Relaxed crystal structures

Ti2WCo9 (R3m), relaxed in revTPSS:
{"group": "R3m", "cell": {"a": 5.01, "c": 18.26}, "sites": [["Ti", "3a", 0, 0, 0], ["Ti", "3a", 0, 0, 0.2187], ["W", "3a", 0, 0, 0.4378], ["Co", "9b", 0.1594, 0.8406, 0.775], ["Co", "9b", 0.1663, 0.8337, 0.5518], ["Co", "9b", 0.1736, 0.8264, 0.3294]]}
